Relaxed structures from a DFT study of an N vacancy near the interface of Si3N4 on the polar faces of GaN

They can include metastable forms and reference structures, such as a clean host or a free molecule. Learned potentials proposed many of the starting structures, and made any amorphous part.

A periodic cell (Ga75H21N145Si50, charge -2, net moment 1 μB), relaxed in r2SCAN:
291
Lattice="11.4786 0 0 -0.4415 11.4701 0 -0.2932 -0.2245 23.9293" pbc="T T T"
N 10.194 1.242 0.43
N 0.07 6.635 0.531
N 9.202 4.409 0.683
N 1.721 0.438 0.841
N 6.999 1.988 0.799
N 0.788 3.578 0.837
N 6.148 4.995 0.778
N 10.58 9.645 0.772
N 4.326 11.082 0.8
N 3.858 2.714 0.853
N 3.107 5.788 0.879
N 8.355 7.339 0.877
N 5.301 8.09 0.867
N 2.221 8.863 0.861
N 7.459 10.473 0.968
Ga 8.749 2.505 1.267
Ga 10.173 7.848 1.339
Ga 9.281 10.992 1.32
Ga 0.436 1.685 1.366
Ga 5.708 3.193 1.442
Ga 10.969 4.88 1.428
Ga 1.819 7.033 1.38
Ga 7.064 8.653 1.427
Ga 0.883 10.187 1.401
Ga 6.542 0.299 1.477
Ga 3.402 0.898 1.488
Ga 2.614 4.101 1.483
Ga 7.866 5.568 1.472
Ga 4.789 6.301 1.472
Ga 3.977 9.326 1.557
N 0.387 1.752 3.336
N 8.805 2.515 3.275
N 10.979 4.835 3.343
N 10.162 7.855 3.288
N 7.148 8.67 3.302
N 9.28 10.969 3.281
N 6.542 0.215 3.413
N 3.508 0.937 3.433
N 5.664 3.295 3.396
N 2.596 4.013 3.417
N 7.883 5.563 3.382
N 4.851 6.397 3.437
N 1.718 7.089 3.353
N 0.86 10.126 3.364
N 3.984 9.329 3.473
Ga 1.704 0.452 4.006
Ga 10.116 1.26 3.997
Ga 7.015 2.015 3.986
Ga 0.823 3.521 4.01
Ga 9.213 4.281 3.993
Ga 3.058 5.827 4.012
Ga -0.026 6.604 4.02
Ga 8.397 7.36 3.974
Ga 2.166 8.854 4.044
Ga 10.566 9.655 3.972
Ga 7.508 10.456 3.967
Ga 3.916 2.734 4.053
Ga 6.097 5.081 4.07
Ga 4.369 11.121 4.111
Ga 5.461 8.154 4.209
N 9.176 4.281 5.941
N 8.373 7.345 5.915
N 10.521 9.657 5.928
N 7.479 10.47 5.918
N 1.686 0.456 5.974
N 10.09 1.241 5.957
N 6.967 2.013 5.95
N 3.895 2.707 6.001
N 0.786 3.502 5.962
N 6.026 5.149 6.009
N 2.945 5.755 5.955
N -0.095 6.57 5.962
N 2.055 8.858 5.975
N 4.336 11.02 6.049
Ga 6.906 8.62 6.321
Ga 6.537 0.191 6.589
Ga 3.464 0.899 6.635
Ga 0.373 1.729 6.631
Ga 8.739 2.494 6.587
Ga 5.642 3.307 6.606
Ga 2.558 3.992 6.613
Ga 10.95 4.784 6.59
Ga 7.84 5.589 6.553
Ga 1.671 7.065 6.598
Ga 10.09 7.887 6.589
Ga 0.795 10.152 6.627
Ga 9.211 10.921 6.597
Ga 4.609 6.526 6.664
Ga 3.879 9.085 6.683
N 6.926 8.612 8.385
N 8.739 2.496 8.544
N 10.969 4.786 8.549
N 7.856 5.567 8.497
N 10.079 7.906 8.543
N 6.524 0.195 8.558
N 3.426 0.966 8.595
N 0.369 1.721 8.61
N 5.647 3.237 8.559
N 2.551 4.007 8.578
N 4.751 6.265 8.624
N 1.684 7.082 8.551
N 3.846 9.365 8.635
N 0.792 10.151 8.607
N 9.189 10.905 8.563
Ga 9.178 4.305 9.121
Ga -0.089 6.601 9.137
Ga 8.28 7.375 9.065
Ga 5.204 8.077 9.138
Ga 7.405 10.363 9.122
Ga 10.061 1.221 9.191
Ga 6.973 1.972 9.183
Ga 3.88 2.749 9.222
Ga 0.807 3.507 9.247
Ga 6.106 5.018 9.157
Ga 2.977 5.79 9.22
Ga 2.095 8.854 9.245
Ga 4.299 11.139 9.176
Ga 1.688 0.441 9.295
Ga 10.519 9.678 9.274
N 8.318 7.383 11.005
N 10.045 1.241 11.137
N 9.179 4.34 11.053
N 6.131 4.985 11.118
N -0.082 6.634 11.064
N 5.235 8.049 11.09
N 7.412 10.379 11.118
N 4.26 11.101 11.129
N 6.978 1.954 11.162
N 3.885 2.759 11.192
N 2.978 5.797 11.17
N 2.119 8.828 11.207
N 1.709 0.434 11.308
N 0.808 3.524 11.254
N 10.539 9.74 11.317
Ga 10.94 4.866 11.647
Ga 6.473 0.139 11.703
Ga 8.755 2.562 11.694
Ga 7.856 5.631 11.7
Ga 4.781 6.251 11.697
Ga 10.064 7.899 11.714
Ga 6.983 8.588 11.699
Ga 3.914 9.282 11.741
Ga 5.666 3.225 11.781
Ga 1.652 7.047 11.825
Ga 9.105 10.989 11.839
Ga 3.493 0.971 11.853
Ga 0.325 1.712 11.863
Ga 2.583 4.049 11.933
Ga 0.906 10.102 12.021
H 0.158 1.544 13.404
N 6.091 -0.072 13.534
H 3.964 1.192 13.513
N 8.929 2.949 13.553
N 10.78 5.197 13.589
N 8.072 5.777 13.627
N 4.992 6.103 13.604
N 9.984 7.815 13.624
N 6.974 8.277 13.597
N 2.942 4.258 13.81
N 1.39 7.118 13.755
N 4.046 8.67 13.756
N 8.996 -0.004 13.945
N 5.574 3.156 13.851
H -0.025 4.533 13.999
N 1.566 9.805 13.981
H 6.544 3.381 14.097
Si 9.134 4.569 14.076
Si 8.39 7.416 14.144
H 4.254 9.614 14.12
Si 5.484 7.606 14.192
Si 4.555 4.64 14.346
Si -0.232 6.832 14.261
H 0.428 2.658 14.445
Si 5.485 1.28 14.495
Si 2.378 8.326 14.49
H 9.3 10.965 14.472
Si 6.931 11.173 14.621
Si 8.789 1.707 14.708
N 7.195 1.368 15.246
N 0.54 3.386 15.159
Si 2.168 3.885 15.272
Si 0.889 10.588 15.264
N 1.506 0.798 15.51
N 9.189 4.327 15.747
N 10.663 10.631 15.686
N 4.623 0.41 15.91
N 10.066 1.827 15.911
N 3.357 2.712 15.856
N 5.688 7.635 15.909
N 8.464 7.852 15.858
N 6.578 10.164 15.934
N -0.393 6.781 16.015
N 4.705 4.811 16.085
Si 10.594 3.449 16.168
N 2.796 8.027 16.184
Si -0.126 0.798 16.274
Si 3.008 1.15 16.291
H 9.043 5.122 16.354
N 1.951 5.234 16.406
Si 7.031 8.579 16.439
Si 9.802 7.579 16.897
Si 4.372 7.91 16.906
N 1.289 10.028 16.912
Si 5.258 10.847 16.918
H 6.394 2.012 17.03
Si 4.537 3.317 16.972
Si 0.497 5.74 17.148
Si 3.451 5.371 17.204
Si -0.366 10.195 17.306
N 4.249 9.554 17.547
N 11.062 4.198 17.609
Si 2.51 9.155 17.607
N 5.693 2.332 17.708
H 6.815 6.034 17.84
N 2.588 1.332 17.941
N 10.304 8.908 17.942
N -0.153 0.314 18.003
N 9.399 6.428 18.09
N 4.069 6.676 18.103
N 6.855 0.105 18.174
N 3.505 3.98 18.199
N 7.09 8.753 18.154
H 2.04 0.596 18.357
H 8.743 2.128 18.649
N 0.611 6.736 18.583
Si 7.93 5.981 18.797
Si 2.679 2.714 18.942
Si 7.374 10.347 18.879
Si 5.919 1.263 19.148
N 9.639 2.195 19.127
Si 10.062 3.875 19.051
N 8.357 4.416 19.338
N 2.111 8.836 19.342
Si 10.364 0.678 19.425
Si 10.575 6.5 19.369
N 8.982 10.661 19.504
Si 10.114 9.287 19.646
Si 6.507 8.114 19.722
Si 4.283 6.261 19.826
Si 1.611 7.254 19.94
N 4.981 -0.073 19.955
N 1.301 3.015 19.963
N 3.815 2.289 20.134
N 10.935 4.964 20.07
N 5.433 4.888 20.166
N 7.507 6.851 20.249
N 2.571 5.845 20.267
N 9.912 7.759 20.313
N 4.9 7.908 20.275
N 6.643 9.743 20.317
N 6.405 2.465 20.364
Si 7.121 4.029 20.445
N 2.151 0.306 20.52
Si 1.13 4.639 20.612
N -0.023 9.882 20.598
Si 1.725 10.051 20.593
Si 3.785 0.728 20.812
Si 4.902 3.357 20.765
Si 4.787 9.732 20.809
N 10.998 0.929 21.131
Si 1.139 1.589 21.061
H -0.382 10.7 21.109
Si 8.711 7.363 21.468
H 0.177 8.222 21.517
N 0.718 7.358 21.552
N 3.147 9.866 21.683
Si 7.27 10.084 21.916
N 8.374 0.282 22.137
N 7.375 4.296 22.178
N 0.79 4.823 22.316
N 8.227 8.745 22.301
N 4.531 3.626 22.422
N 9.566 6.019 22.354
N 5.538 10.14 22.401
H 7.572 0.827 22.476
N 4.09 0.926 22.486
Si 9.82 1.255 22.512
N 1.69 2.296 22.538
N 10.138 3.034 22.512
H 5.504 6.106 22.557
Si -0.141 6.234 22.655
Si 8.985 4.391 22.842
Si 5.796 4.717 22.965
Si 4.064 10.814 22.983
Si 3.444 2.394 23.066
Si 0.397 3.35 23.05
H 10.23 9.416 23.68
H 8.042 7.189 23.792
H 4.97 7.899 23.777
H 2.008 8.646 23.77
H 7.009 10.312 23.906

A periodic cell (Ga75H21N145Si50, charge -2, net moment 1 μB), relaxed in r2SCAN:
291
Lattice="11.4786 0 0 -0.4415 11.4701 0 -0.2932 -0.2245 23.9293" pbc="T T T"
H 7.244 10.199 0.044
N 10.146 1.234 0.443
N 0.021 6.64 0.54
N 9.173 4.418 0.686
N 4.29 11.125 0.748
N 1.668 0.448 0.813
N 6.981 1.973 0.781
N 3.828 2.734 0.831
N 0.759 3.58 0.839
N 6.117 4.999 0.777
N 2.12 8.863 0.773
N 10.507 9.644 0.777
N 3.068 5.799 0.869
N 5.242 8.097 0.888
N 8.267 7.381 0.955
N 7.392 10.38 1.026
Ga 8.723 2.504 1.266
Ga 9.201 10.97 1.342
Ga 6.524 0.275 1.443
Ga 3.351 0.919 1.447
Ga 0.388 1.688 1.368
Ga 5.686 3.18 1.42
Ga 10.942 4.885 1.43
Ga 1.777 7.042 1.372
Ga 10.111 7.85 1.363
Ga 3.87 9.363 1.418
Ga 0.813 10.198 1.368
Ga 2.585 4.114 1.483
Ga 7.837 5.574 1.475
Ga 4.745 6.302 1.478
Ga 6.938 8.609 1.653
N 0.338 1.758 3.338
N 8.786 2.508 3.27
N 10.965 4.84 3.343
N 1.687 7.102 3.346
N 10.088 7.85 3.316
N 3.805 9.46 3.29
N 0.764 10.151 3.335
N 9.179 10.935 3.315
N 6.523 0.202 3.391
N 3.444 0.997 3.386
N 5.651 3.278 3.369
N 2.573 4.044 3.422
N 7.875 5.55 3.385
N 4.823 6.393 3.448
N 6.921 8.596 3.549
Ga 1.665 0.464 3.984
Ga 10.075 1.232 4.002
Ga 7.004 1.995 3.972
Ga 3.896 2.763 4.037
Ga 0.809 3.525 4.011
Ga 9.211 4.266 3.994
Ga 6.098 5.055 4.044
Ga 3.049 5.851 4.035
Ga -0.052 6.611 4.024
Ga 8.329 7.336 4.048
Ga 2.08 8.895 3.989
Ga 10.502 9.652 3.985
Ga 4.312 11.194 4.02
Ga 7.413 10.402 4.063
Ga 5.057 8.235 4.251
N 7.031 1.935 5.937
N 9.266 4.231 5.942
N 2.077 8.895 5.937
N 10.524 9.64 5.942
N 1.685 0.466 5.953
N 10.093 1.183 5.964
N 3.916 2.755 5.983
N 0.859 3.518 5.964
N 6.191 4.943 5.965
N 3.164 5.87 5.992
N -0.004 6.565 5.968
N 8.444 7.276 5.965
N 7.401 10.28 6.006
N 4.327 11.214 5.965
Ga 3.956 9.316 6.353
Ga 6.56 0.148 6.59
Ga 3.441 0.977 6.614
Ga 0.384 1.734 6.62
Ga 8.778 2.46 6.59
Ga 5.699 3.201 6.596
Ga 2.641 4.076 6.606
Ga 11.019 4.781 6.595
Ga 7.938 5.508 6.568
Ga 5.059 6.413 6.646
Ga 1.78 7.095 6.584
Ga 10.155 7.859 6.603
Ga 6.91 8.352 6.63
Ga 0.803 10.163 6.615
Ga 9.173 10.855 6.613
N 3.948 9.313 8.416
N 7.915 5.542 8.516
N 1.749 7.076 8.535
N 6.572 0.173 8.561
N 3.465 0.954 8.577
N 0.409 1.72 8.602
N 8.78 2.479 8.55
N 5.693 3.213 8.556
N 2.603 4.008 8.57
N 11.02 4.781 8.554
N 4.819 6.251 8.613
N 10.146 7.889 8.559
N 7.046 8.609 8.588
N 0.846 10.145 8.593
N 9.24 10.896 8.579
Ga 9.236 4.281 9.133
Ga -0.016 6.593 9.137
Ga 8.375 7.332 9.134
Ga 5.266 8.064 9.128
Ga 4.34 11.094 9.108
Ga 10.109 1.211 9.193
Ga 7.013 1.952 9.188
Ga 3.924 2.737 9.213
Ga 0.859 3.504 9.237
Ga 6.163 4.992 9.169
Ga 3.045 5.789 9.196
Ga 2.192 8.853 9.162
Ga 7.471 10.377 9.183
Ga 1.728 0.438 9.279
Ga 10.575 9.665 9.277
N 10.089 1.233 11.143
N 9.224 4.327 11.065
N 6.173 4.973 11.126
N -0.034 6.626 11.065
N 8.376 7.359 11.056
N 5.265 8.043 11.082
N 4.299 11.073 11.077
N 7.015 1.944 11.167
N 3.922 2.751 11.183
N 0.849 3.519 11.246
N 3.022 5.792 11.155
N 2.176 8.828 11.153
N 7.459 10.384 11.164
N 1.749 0.429 11.288
N 10.585 9.733 11.322
Ga 6.498 0.131 11.697
Ga 8.795 2.55 11.701
Ga 10.985 4.86 11.652
Ga 7.897 5.61 11.722
Ga 4.82 6.244 11.69
Ga 10.118 7.892 11.732
Ga 7.022 8.577 11.692
Ga 3.953 9.272 11.739
Ga 3.535 0.954 11.821
Ga 5.699 3.213 11.781
Ga 1.701 7.051 11.806
Ga 0.371 1.708 11.858
Ga 2.62 4.047 11.92
Ga 9.154 10.987 11.862
Ga 0.956 10.095 11.99
H 0.215 1.539 13.399
N 6.1 -0.062 13.528
H 3.958 1.167 13.47
N 8.955 2.946 13.559
N 10.806 5.197 13.594
N 8.095 5.771 13.646
N 5.017 6.1 13.599
N 10.01 7.817 13.637
N 6.995 8.273 13.594
N 1.414 7.128 13.741
N 4.069 8.672 13.749
N 2.953 4.267 13.803
N 5.583 3.147 13.857
N 9.017 -0.004 13.954
H -0.001 4.533 14.008
N 1.589 9.813 13.967
H 6.551 3.376 14.106
Si 9.161 4.566 14.085
Si 8.412 7.415 14.147
H 4.279 9.614 14.114
Si 5.505 7.604 14.188
Si 4.564 4.644 14.343
Si -0.206 6.835 14.265
Si 5.512 1.289 14.499
H 0.442 2.655 14.452
Si 2.398 8.333 14.48
H 9.314 10.964 14.492
Si 6.946 11.174 14.613
Si 8.809 1.706 14.713
N 7.212 1.368 15.243
N 0.552 3.384 15.165
Si 2.177 3.896 15.266
Si 0.901 10.589 15.251
N 1.516 0.798 15.503
N 10.675 10.632 15.681
N 3.365 2.724 15.847
N 9.206 4.324 15.755
N 4.633 0.425 15.901
N 10.081 1.828 15.917
N 5.7 7.64 15.906
N 8.476 7.861 15.858
N 6.585 10.169 15.928
N -0.381 6.787 16.02
N 4.709 4.824 16.08
Si 10.61 3.448 16.178
N 2.809 8.034 16.175
Si -0.111 0.797 16.273
Si 3.014 1.163 16.282
H 9.057 5.122 16.358
N 1.952 5.247 16.398
Si 7.041 8.586 16.437
Si 9.81 7.584 16.898
Si 4.382 7.92 16.901
N 1.297 10.028 16.901
Si 5.266 10.858 16.912
H 6.398 2.03 17.025
Si 4.537 3.333 16.969
Si 3.453 5.389 17.195
Si 0.501 5.747 17.155
Si -0.356 10.196 17.302
N 4.255 9.565 17.539
N 11.072 4.206 17.616
Si 2.517 9.16 17.602
N 5.695 2.347 17.701
H 6.815 6.045 17.836
N 2.58 1.353 17.927
N 10.31 8.914 17.945
N -0.146 0.314 18.001
N 9.399 6.437 18.092
N 4.069 6.69 18.099
N 6.858 0.119 18.167
N 3.499 3.998 18.189
N 7.091 8.765 18.152
H 2.031 0.617 18.344
H 8.746 2.138 18.634
N 0.606 6.743 18.592
Si 7.927 5.993 18.797
Si 2.665 2.736 18.93
Si 7.373 10.36 18.876
Si 5.919 1.278 19.139
N 9.639 2.205 19.115
Si 10.059 3.887 19.054
N 8.353 4.428 19.339
N 2.105 8.848 19.335
Si 10.363 0.687 19.42
Si 10.566 6.514 19.378
N 8.979 10.672 19.502
Si 10.109 9.298 19.646
Si 6.502 8.129 19.72
Si 4.279 6.277 19.824
N 4.973 -0.054 19.935
Si 1.604 7.267 19.945
N 1.29 3.033 19.956
N 3.806 2.313 20.114
N 10.923 4.978 20.078
N 5.427 4.906 20.158
N 7.496 6.863 20.248
N 2.567 5.861 20.273
N 9.894 7.774 20.321
N 4.894 7.927 20.269
N 6.638 9.76 20.313
N 6.395 2.481 20.358
Si 7.112 4.043 20.443
N 2.136 0.328 20.499
Si 1.119 4.655 20.618
N -0.028 9.893 20.596
Si 1.718 10.072 20.578
Si 3.771 0.752 20.783
Si 4.891 3.375 20.753
Si 4.778 9.749 20.796
N 10.985 0.941 21.13
Si 1.123 1.605 21.052
H -0.388 10.707 21.112
Si 8.689 7.376 21.479
H 0.165 8.235 21.52
N 0.702 7.369 21.558
N 3.137 9.894 21.661
Si 7.251 10.109 21.919
N 8.356 0.295 22.145
N 7.354 4.309 22.178
N 0.767 4.836 22.323
N 8.193 8.755 22.313
N 4.511 3.652 22.407
N 9.539 6.032 22.361
N 5.523 10.165 22.389
H 7.566 0.823 22.537
N 4.075 0.962 22.452
Si 9.801 1.261 22.517
N 1.671 2.314 22.528
N 10.116 3.04 22.52
H 5.494 6.127 22.559
Si -0.17 6.245 22.662
Si 8.96 4.401 22.848
Si 4.049 10.855 22.948
Si 3.422 2.422 23.046
Si 5.776 4.735 22.963
Si 0.375 3.359 23.052
H 1.846 8.61 23.68
H 10.124 9.403 23.687
H 5.035 7.89 23.801
H 7.896 7.335 23.879

A periodic cell (Ga75H21N145Si50, charge -2, net moment 1 μB), relaxed in r2SCAN:
291
Lattice="11.4786 0 0 -0.4415 11.4701 0 -0.2932 -0.2245 23.9293" pbc="T T T"
N 10.181 1.247 0.441
N 0.059 6.635 0.539
N 9.198 4.412 0.69
N 1.708 0.445 0.832
N 6.997 1.988 0.8
N 0.785 3.582 0.843
N 6.139 5.001 0.785
N 2.186 8.863 0.822
N 10.559 9.649 0.773
N 4.32 11.105 0.78
N 3.854 2.722 0.852
N 3.106 5.796 0.882
N 8.339 7.345 0.888
N 5.287 8.097 0.865
N 7.441 10.46 0.973
Ga 8.742 2.51 1.275
Ga 10.158 7.852 1.348
Ga 9.257 10.987 1.329
Ga 0.428 1.689 1.374
Ga 5.705 3.195 1.446
Ga 10.966 4.883 1.436
Ga 1.814 7.037 1.384
Ga 0.866 10.192 1.392
Ga 6.537 0.296 1.478
Ga 3.39 0.904 1.484
Ga 2.614 4.11 1.492
Ga 7.858 5.571 1.48
Ga 4.782 6.316 1.498
Ga 7.04 8.645 1.47
Ga 3.942 9.343 1.504
N 0.375 1.756 3.341
N 8.802 2.513 3.279
N 10.977 4.835 3.348
N 10.151 7.851 3.293
N 7.116 8.654 3.338
N 9.253 10.963 3.289
N 6.537 0.211 3.412
N 3.49 0.956 3.424
N 5.662 3.292 3.394
N 2.594 4.024 3.424
N 7.883 5.556 3.385
N 1.713 7.09 3.352
N 3.918 9.38 3.394
N 0.83 10.135 3.353
N 4.85 6.412 3.459
Ga 1.695 0.453 4.003
Ga 10.107 1.25 4.003
Ga 7.009 2.007 3.989
Ga 0.825 3.523 4.015
Ga 9.212 4.279 4.001
Ga 3.067 5.841 4.035
Ga -0.026 6.607 4.028
Ga 8.38 7.355 3.992
Ga 2.146 8.867 4.028
Ga 10.548 9.654 3.976
Ga 7.48 10.43 4
Ga 3.912 2.742 4.056
Ga 6.096 5.082 4.077
Ga 4.349 11.13 4.095
Ga 5.367 8.222 4.262
N 9.198 4.259 5.947
N 8.424 7.305 5.921
N 10.512 9.653 5.932
N 7.461 10.408 5.945
N 1.682 0.456 5.971
N 10.091 1.222 5.964
N 6.985 1.979 5.951
N 3.898 2.71 6.002
N 0.801 3.498 5.966
N 6.069 5.073 6.005
N 3.005 5.766 5.974
N -0.059 6.559 5.969
N 2.025 8.863 5.959
N 4.325 11.063 6.032
Ga 6.879 8.494 6.378
Ga 6.538 0.158 6.584
Ga 3.462 0.908 6.628
Ga 0.375 1.725 6.628
Ga 8.746 2.479 6.588
Ga 5.658 3.272 6.601
Ga 2.58 4.008 6.61
Ga 10.967 4.779 6.59
Ga 7.854 5.568 6.556
Ga 1.717 7.064 6.594
Ga 10.118 7.873 6.589
Ga 3.902 9.072 6.569
Ga 0.788 10.151 6.621
Ga 9.19 10.897 6.601
Ga 4.733 6.542 6.692
N 8.751 2.486 8.548
N 7.872 5.554 8.506
N 6.964 8.612 8.45
N 6.537 0.182 8.561
N 3.435 0.959 8.593
N 0.379 1.714 8.611
N 5.661 3.218 8.562
N 2.56 3.998 8.579
N 10.982 4.778 8.553
N 1.702 7.073 8.551
N 10.099 7.897 8.55
N 3.872 9.351 8.579
N 0.803 10.146 8.605
N 9.204 10.901 8.572
N 4.764 6.235 8.672
Ga 9.192 4.295 9.122
Ga -0.068 6.595 9.134
Ga 8.3 7.362 9.078
Ga 5.219 8.063 9.117
Ga 7.421 10.359 9.138
Ga 10.073 1.214 9.19
Ga 6.984 1.956 9.18
Ga 3.891 2.741 9.216
Ga 0.82 3.5 9.242
Ga 6.123 4.999 9.165
Ga 2.991 5.78 9.221
Ga 2.128 8.849 9.213
Ga 4.308 11.118 9.153
Ga 1.702 0.433 9.287
Ga 10.532 9.669 9.269
N 8.335 7.372 11.019
N 10.059 1.236 11.14
N 9.193 4.331 11.057
N 6.148 4.968 11.132
N -0.071 6.628 11.065
N 5.243 8.043 11.085
N 7.425 10.379 11.138
N 4.27 11.091 11.115
N 6.989 1.945 11.163
N 3.891 2.753 11.188
N 2.982 5.791 11.177
N 2.131 8.825 11.189
N 1.719 0.428 11.297
N 0.817 3.517 11.253
N 10.549 9.737 11.32
Ga 10.953 4.861 11.647
Ga 6.476 0.134 11.7
Ga 8.765 2.556 11.694
Ga 7.869 5.62 11.707
Ga 4.792 6.243 11.683
Ga 10.077 7.892 11.717
Ga 6.991 8.579 11.691
Ga 3.925 9.273 11.726
Ga 3.503 0.961 11.848
Ga 5.672 3.212 11.776
Ga 1.663 7.046 11.82
Ga 9.116 10.987 11.838
Ga 0.339 1.706 11.861
Ga 2.592 4.045 11.929
Ga 0.919 10.097 12.004
H 0.185 1.525 13.402
N 6.095 -0.049 13.537
H 3.892 1.153 13.47
N 8.94 2.946 13.554
N 10.789 5.196 13.59
N 8.08 5.774 13.634
N 5.002 6.095 13.599
N 9.991 7.817 13.627
N 6.98 8.277 13.594
N 4.051 8.668 13.748
N 2.943 4.259 13.809
N 1.395 7.123 13.752
N 9.01 -0.009 13.939
N 5.57 3.132 13.864
H -0.017 4.534 14.002
N 1.569 9.811 13.971
H 6.54 3.369 14.099
Si 9.144 4.567 14.078
Si 8.396 7.415 14.144
H 4.261 9.612 14.111
Si 5.489 7.602 14.185
Si 4.553 4.641 14.347
Si -0.226 6.834 14.262
Si 5.533 1.296 14.522
H 0.435 2.657 14.45
Si 2.383 8.331 14.482
H 9.31 10.96 14.474
Si 6.944 11.168 14.614
Si 8.809 1.704 14.707
N 0.544 3.386 15.162
N 7.22 1.364 15.255
Si 2.17 3.891 15.272
Si 0.893 10.591 15.258
N 1.512 0.8 15.511
N 9.195 4.325 15.75
N 10.668 10.635 15.686
N 4.636 0.431 15.904
N 10.076 1.828 15.914
N 3.359 2.722 15.857
N 5.691 7.639 15.904
N 8.468 7.854 15.857
N 6.585 10.167 15.93
N -0.391 6.784 16.017
N 4.706 4.819 16.084
Si 10.601 3.45 16.174
N 2.8 8.034 16.178
Si -0.116 0.8 16.279
Si 3.013 1.16 16.288
H 9.046 5.122 16.355
N 1.951 5.242 16.403
Si 7.035 8.58 16.437
Si 9.804 7.581 16.898
Si 4.375 7.918 16.901
N 1.291 10.028 16.906
Si 5.266 10.856 16.915
H 6.405 2.032 17.039
Si 4.537 3.328 16.975
Si 3.451 5.382 17.202
Si 0.499 5.746 17.151
Si -0.362 10.197 17.305
N 4.251 9.565 17.537
N 11.067 4.202 17.613
Si 2.513 9.159 17.605
N 5.696 2.346 17.71
H 6.817 6.037 17.84
N 2.591 1.341 17.937
N 10.306 8.912 17.943
N -0.147 0.316 18.007
N 9.401 6.431 18.091
N 4.069 6.686 18.101
N 6.859 0.115 18.171
N 3.501 3.991 18.198
N 7.09 8.76 18.152
H 2.045 0.604 18.355
N 0.611 6.742 18.586
H 8.745 2.133 18.659
Si 7.932 5.985 18.799
Si 2.677 2.724 18.941
Si 7.376 10.355 18.877
Si 5.92 1.273 19.148
N 9.645 2.2 19.128
Si 10.065 3.881 19.056
N 8.36 4.422 19.344
N 2.111 8.844 19.34
Si 10.368 0.682 19.43
Si 10.575 6.505 19.372
N 8.983 10.667 19.505
Si 10.116 9.292 19.648
Si 6.509 8.122 19.722
Si 4.285 6.27 19.826
N 4.981 -0.062 19.947
Si 1.611 7.262 19.944
N 1.302 3.023 19.965
N 3.819 2.3 20.126
N 10.936 4.971 20.074
N 5.434 4.898 20.165
N 7.507 6.859 20.249
N 2.572 5.854 20.27
N 9.912 7.765 20.316
N 4.901 7.919 20.272
N 6.645 9.752 20.314
N 6.406 2.474 20.367
N 2.149 0.318 20.515
Si 7.122 4.037 20.452
Si 1.13 4.647 20.617
N -0.021 9.889 20.597
Si 1.727 10.062 20.589
Si 3.784 0.74 20.803
Si 4.902 3.367 20.766
Si 4.788 9.742 20.805
N 10.997 0.934 21.14
Si 1.137 1.597 21.065
H -0.381 10.703 21.113
Si 8.709 7.37 21.471
H 0.175 8.228 21.521
N 0.716 7.365 21.559
N 3.149 9.882 21.675
Si 7.272 10.096 21.914
N 8.374 0.292 22.142
N 7.371 4.304 22.185
N 0.788 4.83 22.321
N 8.226 8.755 22.298
N 4.527 3.639 22.421
N 9.562 6.025 22.357
N 5.539 10.156 22.394
H 7.575 0.826 22.506
N 4.09 0.944 22.473
Si 9.815 1.264 22.521
N 1.688 2.305 22.54
N 10.136 3.041 22.519
H 5.505 6.116 22.561
Si -0.146 6.238 22.663
Si 8.98 4.397 22.851
Si 5.79 4.728 22.974
Si 4.066 10.835 22.973
Si 3.443 2.406 23.067
Si 0.397 3.357 23.057
H 1.946 8.628 23.73
H 10.196 9.414 23.682
H 8.016 7.209 23.803
H 4.983 7.881 23.774
H 6.973 10.246 23.912
